Relaxed structures from a DFT study of these cases:
- the reaction RhCl2(PMe3)* + PMe3(g) → RhCl2(PMe3)2* at the added Rh atom (originally bonded to 3 Rh) on Rh(111) with an adatom
- the reaction RhCl2(PMe3)2* → RhCl2(PMe3)2(g) at the added Rh atom (originally bonded to 3 Rh) on Rh(111) with an adatom
- the reaction Rh* + 2 HCl(g) + 2 PMe3(g) → RhCl2(PMe3)2(g) + H2(g) at the added Rh atom (originally bonded to 3 Rh) on Rh(111) with an adatom
- the etch reaction Rh(s) + 2 HCl(g) + 2 PMe3(g) → RhCl2(PMe3)2(g) + H2(g) of bulk Rh (Fm-3m)
- the added Rh atom (originally bonded to 3 Rh) carrying 2 Cl and 1 PMe3 on Rh(111) with an adatom
- the added Rh atom (originally bonded to 3 Rh) carrying 2 Cl and 2 PMe3 on Rh(111) with an adatom

They can include metastable forms and reference structures, such as a clean host or a free molecule. Learned potentials proposed many of the starting structures, and made any amorphous part.

A slab (C6Cl2H18P2Rh76, net moment 0.8 μB), relaxed in r2SCAN+rVV10 with the first 25 atoms held:
104
Lattice="13.3927 0 0 6.6964 11.5985 0 0 0 25" pbc="T T F"
Rh 1.339 0.773 6
Rh 4.018 0.773 6
Rh 6.696 0.773 6
Rh 9.375 0.773 6
Rh 12.053 0.773 6
Rh 2.678 3.093 6
Rh 5.357 3.093 6
Rh 8.036 3.093 6
Rh 10.714 3.093 6
Rh 13.393 3.093 6
Rh 4.018 5.413 6
Rh 6.696 5.413 6
Rh 9.375 5.413 6
Rh 12.053 5.413 6
Rh 14.732 5.413 6
Rh 5.357 7.732 6
Rh 8.036 7.732 6
Rh 10.714 7.732 6
Rh 13.393 7.732 6
Rh 16.071 7.732 6
Rh 6.696 10.052 6
Rh 9.375 10.052 6
Rh 12.053 10.052 6
Rh 14.732 10.052 6
Rh 17.411 10.052 6
Rh 2.676 1.547 8.119
Rh 5.359 1.549 8.123
Rh 8.04 1.553 8.125
Rh 10.714 1.554 8.128
Rh 13.387 1.552 8.127
Rh 4.019 3.869 8.125
Rh 6.712 3.875 8.142
Rh 12.043 3.874 8.129
Rh 14.724 3.871 8.128
Rh 5.362 6.186 8.13
Rh 13.373 6.19 8.149
Rh 16.071 6.186 8.131
Rh 6.701 8.499 8.13
Rh 9.379 8.487 8.129
Rh 12.05 8.486 8.141
Rh 14.732 8.503 8.13
Rh 17.411 8.502 8.136
Rh 8.036 10.819 8.127
Rh 10.714 10.816 8.128
Rh 13.393 10.824 8.129
Rh 16.072 10.824 8.134
Rh 18.752 10.826 8.127
Rh 9.379 3.883 8.155
Rh 8.052 6.173 8.16
Rh 10.715 6.182 8.171
Rh 0.003 -0.001 10.259
Rh 2.674 0.008 10.255
Rh 5.354 0.002 10.256
Rh 8.038 0.002 10.257
Rh 1.343 2.311 10.255
Rh 4.011 2.313 10.256
Rh 6.68 2.296 10.253
Rh 9.385 2.299 10.262
Rh 12.059 2.312 10.262
Rh 2.68 4.633 10.26
Rh 5.332 4.631 10.257
Rh 8.019 4.624 10.318
Rh 10.728 4.627 10.332
Rh 13.408 4.624 10.262
Rh 4.021 6.958 10.265
Rh 6.687 6.974 10.265
Rh 9.366 6.967 10.329
Rh 12.072 6.974 10.33
Rh 14.754 6.96 10.26
Rh 8.041 9.287 10.258
Rh 10.71 9.299 10.258
Rh 13.403 9.302 10.255
Rh 16.073 9.281 10.266
Rh 18.751 9.286 10.258
Rh 17.417 11.59 10.258
H 13.04 3.618 12.632
H 7.001 7.957 12.601
Cl 8.043 4.493 12.665
Rh 10.015 5.778 12.683
Cl 11.981 7.061 12.669
H 10.567 2.128 12.759
H 9.503 9.419 12.787
C 7.148 7.598 13.628
C 12.873 3.966 13.659
H 6.623 6.649 13.734
C 10.467 2.462 13.798
H 13.389 4.918 13.78
C 9.566 9.079 13.827
P 11.086 4.167 13.94
P 8.927 7.379 13.94
H 9.414 2.413 14.072
H 10.61 9.115 14.134
H 6.731 8.335 14.319
H 11.051 1.799 14.442
H 13.284 3.227 14.351
H 8.969 9.745 14.456
C 11.054 4.416 15.752
C 8.916 7.112 15.75
H 11.537 5.363 15.998
H 8.423 6.165 15.975
H 10.027 4.44 16.112
H 9.934 7.081 16.135
H 8.371 7.921 16.242
H 11.59 3.604 16.25

A slab (C6Cl2H18P2Rh76, net moment 0.9 μB), relaxed in r2SCAN+rVV10 with the first 25 atoms held:
104
Lattice="13.3927 0 0 6.6964 11.5985 0 0 0 25" pbc="T T F"
Rh 1.339 0.773 6
Rh 4.018 0.773 6
Rh 6.696 0.773 6
Rh 9.375 0.773 6
Rh 12.053 0.773 6
Rh 2.678 3.093 6
Rh 5.357 3.093 6
Rh 8.036 3.093 6
Rh 10.714 3.093 6
Rh 13.393 3.093 6
Rh 4.018 5.413 6
Rh 6.696 5.413 6
Rh 9.375 5.413 6
Rh 12.053 5.413 6
Rh 14.732 5.413 6
Rh 5.357 7.732 6
Rh 8.036 7.732 6
Rh 10.714 7.732 6
Rh 13.393 7.732 6
Rh 16.071 7.732 6
Rh 6.696 10.052 6
Rh 9.375 10.052 6
Rh 12.053 10.052 6
Rh 14.732 10.052 6
Rh 17.411 10.052 6
Rh 2.676 1.547 8.119
Rh 5.359 1.549 8.123
Rh 8.041 1.553 8.125
Rh 10.715 1.555 8.128
Rh 13.386 1.552 8.128
Rh 4.02 3.87 8.126
Rh 6.711 3.875 8.143
Rh 12.043 3.873 8.13
Rh 14.725 3.87 8.129
Rh 5.361 6.186 8.13
Rh 13.375 6.189 8.146
Rh 16.072 6.186 8.133
Rh 6.7 8.498 8.131
Rh 9.378 8.488 8.128
Rh 12.05 8.484 8.143
Rh 14.733 8.502 8.13
Rh 17.411 8.502 8.137
Rh 8.036 10.82 8.127
Rh 10.714 10.816 8.128
Rh 13.393 10.823 8.128
Rh 16.073 10.824 8.134
Rh 18.752 10.826 8.128
Rh 9.378 3.883 8.157
Rh 8.052 6.175 8.158
Rh 10.715 6.181 8.172
Rh 0.003 -0.001 10.26
Rh 2.674 0.007 10.254
Rh 5.355 0.001 10.256
Rh 8.038 0.002 10.257
Rh 1.344 2.311 10.257
Rh 4.012 2.311 10.256
Rh 6.681 2.297 10.253
Rh 9.385 2.299 10.263
Rh 12.059 2.312 10.264
Rh 2.68 4.633 10.261
Rh 5.332 4.63 10.258
Rh 8.018 4.626 10.318
Rh 10.725 4.626 10.336
Rh 13.409 4.623 10.261
Rh 4.021 6.958 10.267
Rh 6.688 6.975 10.264
Rh 9.372 6.969 10.331
Rh 12.075 6.969 10.329
Rh 14.755 6.959 10.26
Rh 8.04 9.286 10.257
Rh 10.71 9.298 10.258
Rh 13.402 9.301 10.254
Rh 16.072 9.282 10.267
Rh 18.751 9.285 10.26
Rh 17.417 11.59 10.259
H 10.424 2.119 12.74
H 12.98 3.588 12.68
Cl 7.993 4.6 12.665
Rh 10.023 5.79 12.689
Cl 12.05 6.976 12.671
H 7.065 8.019 12.67
H 9.617 9.452 12.732
C 12.784 3.863 13.723
C 7.252 7.719 13.709
C 10.315 2.45 13.78
C 9.723 9.125 13.773
H 13.333 4.78 13.939
H 6.698 6.801 13.902
H 9.254 2.445 14.027
P 10.999 4.126 13.959
P 9.035 7.45 13.952
H 10.783 9.13 14.023
H 10.852 1.756 14.431
H 13.134 3.058 14.373
H 6.901 8.513 14.373
H 9.184 9.822 14.42
C 10.929 4.341 15.775
C 9.098 7.235 15.768
H 8.589 6.313 16.048
H 9.894 4.384 16.109
H 11.432 5.265 16.057
H 10.132 7.185 16.105
H 11.428 3.501 16.266
H 8.603 8.077 16.258

A slab (C6Cl2H18P2Rh76, net moment 0.9 μB), relaxed in r2SCAN+rVV10 with the first 25 atoms held:
104
Lattice="13.3927 0 0 6.6964 11.5985 0 0 0 25" pbc="T T F"
Rh 1.339 0.773 6
Rh 4.018 0.773 6
Rh 6.696 0.773 6
Rh 9.375 0.773 6
Rh 12.053 0.773 6
Rh 2.678 3.093 6
Rh 5.357 3.093 6
Rh 8.036 3.093 6
Rh 10.714 3.093 6
Rh 13.393 3.093 6
Rh 4.018 5.413 6
Rh 6.696 5.413 6
Rh 9.375 5.413 6
Rh 12.053 5.413 6
Rh 14.732 5.413 6
Rh 5.357 7.732 6
Rh 8.036 7.732 6
Rh 10.714 7.732 6
Rh 13.393 7.732 6
Rh 16.071 7.732 6
Rh 6.696 10.052 6
Rh 9.375 10.052 6
Rh 12.053 10.052 6
Rh 14.732 10.052 6
Rh 17.411 10.052 6
Rh 2.679 1.547 8.122
Rh 5.361 1.55 8.13
Rh 13.388 1.546 8.133
Rh 8.036 1.551 8.126
Rh 10.719 1.555 8.133
Rh 4.022 3.868 8.13
Rh 6.707 3.872 8.143
Rh 12.044 3.87 8.128
Rh 14.728 3.87 8.132
Rh 5.361 6.184 8.127
Rh 13.379 6.193 8.147
Rh 16.073 6.187 8.133
Rh 6.707 8.506 8.133
Rh 9.374 8.495 8.129
Rh 12.052 8.491 8.146
Rh 14.734 8.507 8.131
Rh 17.411 8.505 8.133
Rh 8.033 10.821 8.134
Rh 10.714 10.821 8.131
Rh 13.394 10.827 8.134
Rh 16.071 10.826 8.133
Rh 18.759 10.83 8.134
Rh 9.378 3.884 8.157
Rh 8.052 6.179 8.159
Rh 10.715 6.186 8.168
Rh 0 -0.001 10.278
Rh 2.678 0.011 10.262
Rh 5.356 0.002 10.265
Rh 8.041 0.004 10.264
Rh 1.349 2.314 10.261
Rh 4.012 2.316 10.265
Rh 6.682 2.3 10.261
Rh 9.386 2.307 10.262
Rh 12.058 2.318 10.268
Rh 2.681 4.639 10.265
Rh 5.334 4.636 10.262
Rh 8.02 4.63 10.319
Rh 10.727 4.632 10.332
Rh 13.408 4.627 10.26
Rh 4.022 6.962 10.264
Rh 6.69 6.973 10.262
Rh 9.373 6.971 10.331
Rh 12.076 6.974 10.33
Rh 14.758 6.961 10.261
Rh 8.039 9.284 10.268
Rh 10.711 9.301 10.26
Rh 13.407 9.301 10.261
Rh 16.079 9.282 10.267
Rh 18.751 9.286 10.263
Rh 17.417 11.596 10.264
H 12.97 3.519 12.647
H 7.085 8.06 12.633
Cl 8.013 4.576 12.664
Rh 10.027 5.787 12.686
Cl 12.04 6.999 12.671
H 10.405 2.129 12.761
H 9.648 9.443 12.761
C 12.809 3.864 13.676
C 7.239 7.71 13.661
C 10.338 2.461 13.804
H 13.363 4.792 13.811
H 6.685 6.781 13.79
C 9.71 9.112 13.804
P 11.031 4.137 13.949
P 9.016 7.437 13.946
H 9.288 2.456 14.094
H 10.759 9.116 14.098
H 10.903 1.768 14.433
H 13.182 3.103 14.366
H 6.862 8.469 14.351
H 9.145 9.805 14.432
C 11.005 4.381 15.761
C 9.029 7.192 15.759
H 11.528 5.304 16.013
H 8.511 6.266 16.007
H 9.979 4.448 16.119
H 10.054 7.132 16.124
H 8.522 8.026 16.249
H 11.503 3.544 16.256

A molecule (C6Cl2H18P2Rh, net moment 1 μB), relaxed in r2SCAN+rVV10:
29
C6Cl2H18P2Rh
Rh 0 0 0
Cl 1.707 1.366 -0.685
Cl -1.707 -1.365 0.687
P -1.425 0.786 -1.646
C -0.798 2.053 -2.787
C -2.952 1.528 -0.992
C -2.042 -0.514 -2.76
H -0.481 2.928 -2.22
H -1.568 2.337 -3.506
H 0.076 1.669 -3.312
H -3.623 1.824 -1.802
H -2.701 2.404 -0.394
H -3.446 0.8 -0.35
H -2.516 -1.29 -2.161
H -2.759 -0.108 -3.477
H -1.204 -0.956 -3.3
P 1.425 -0.787 1.645
C 2.957 -1.524 0.994
C 2.036 0.513 2.762
C 0.8 -2.058 2.783
H 3.45 -0.793 0.355
H 3.625 -1.82 1.805
H 2.71 -2.399 0.392
H 1.196 0.953 3.299
H 2.511 1.291 2.165
H 2.752 0.108 3.481
H 1.568 -2.336 3.506
H -0.079 -1.678 3.304
H 0.491 -2.934 2.215
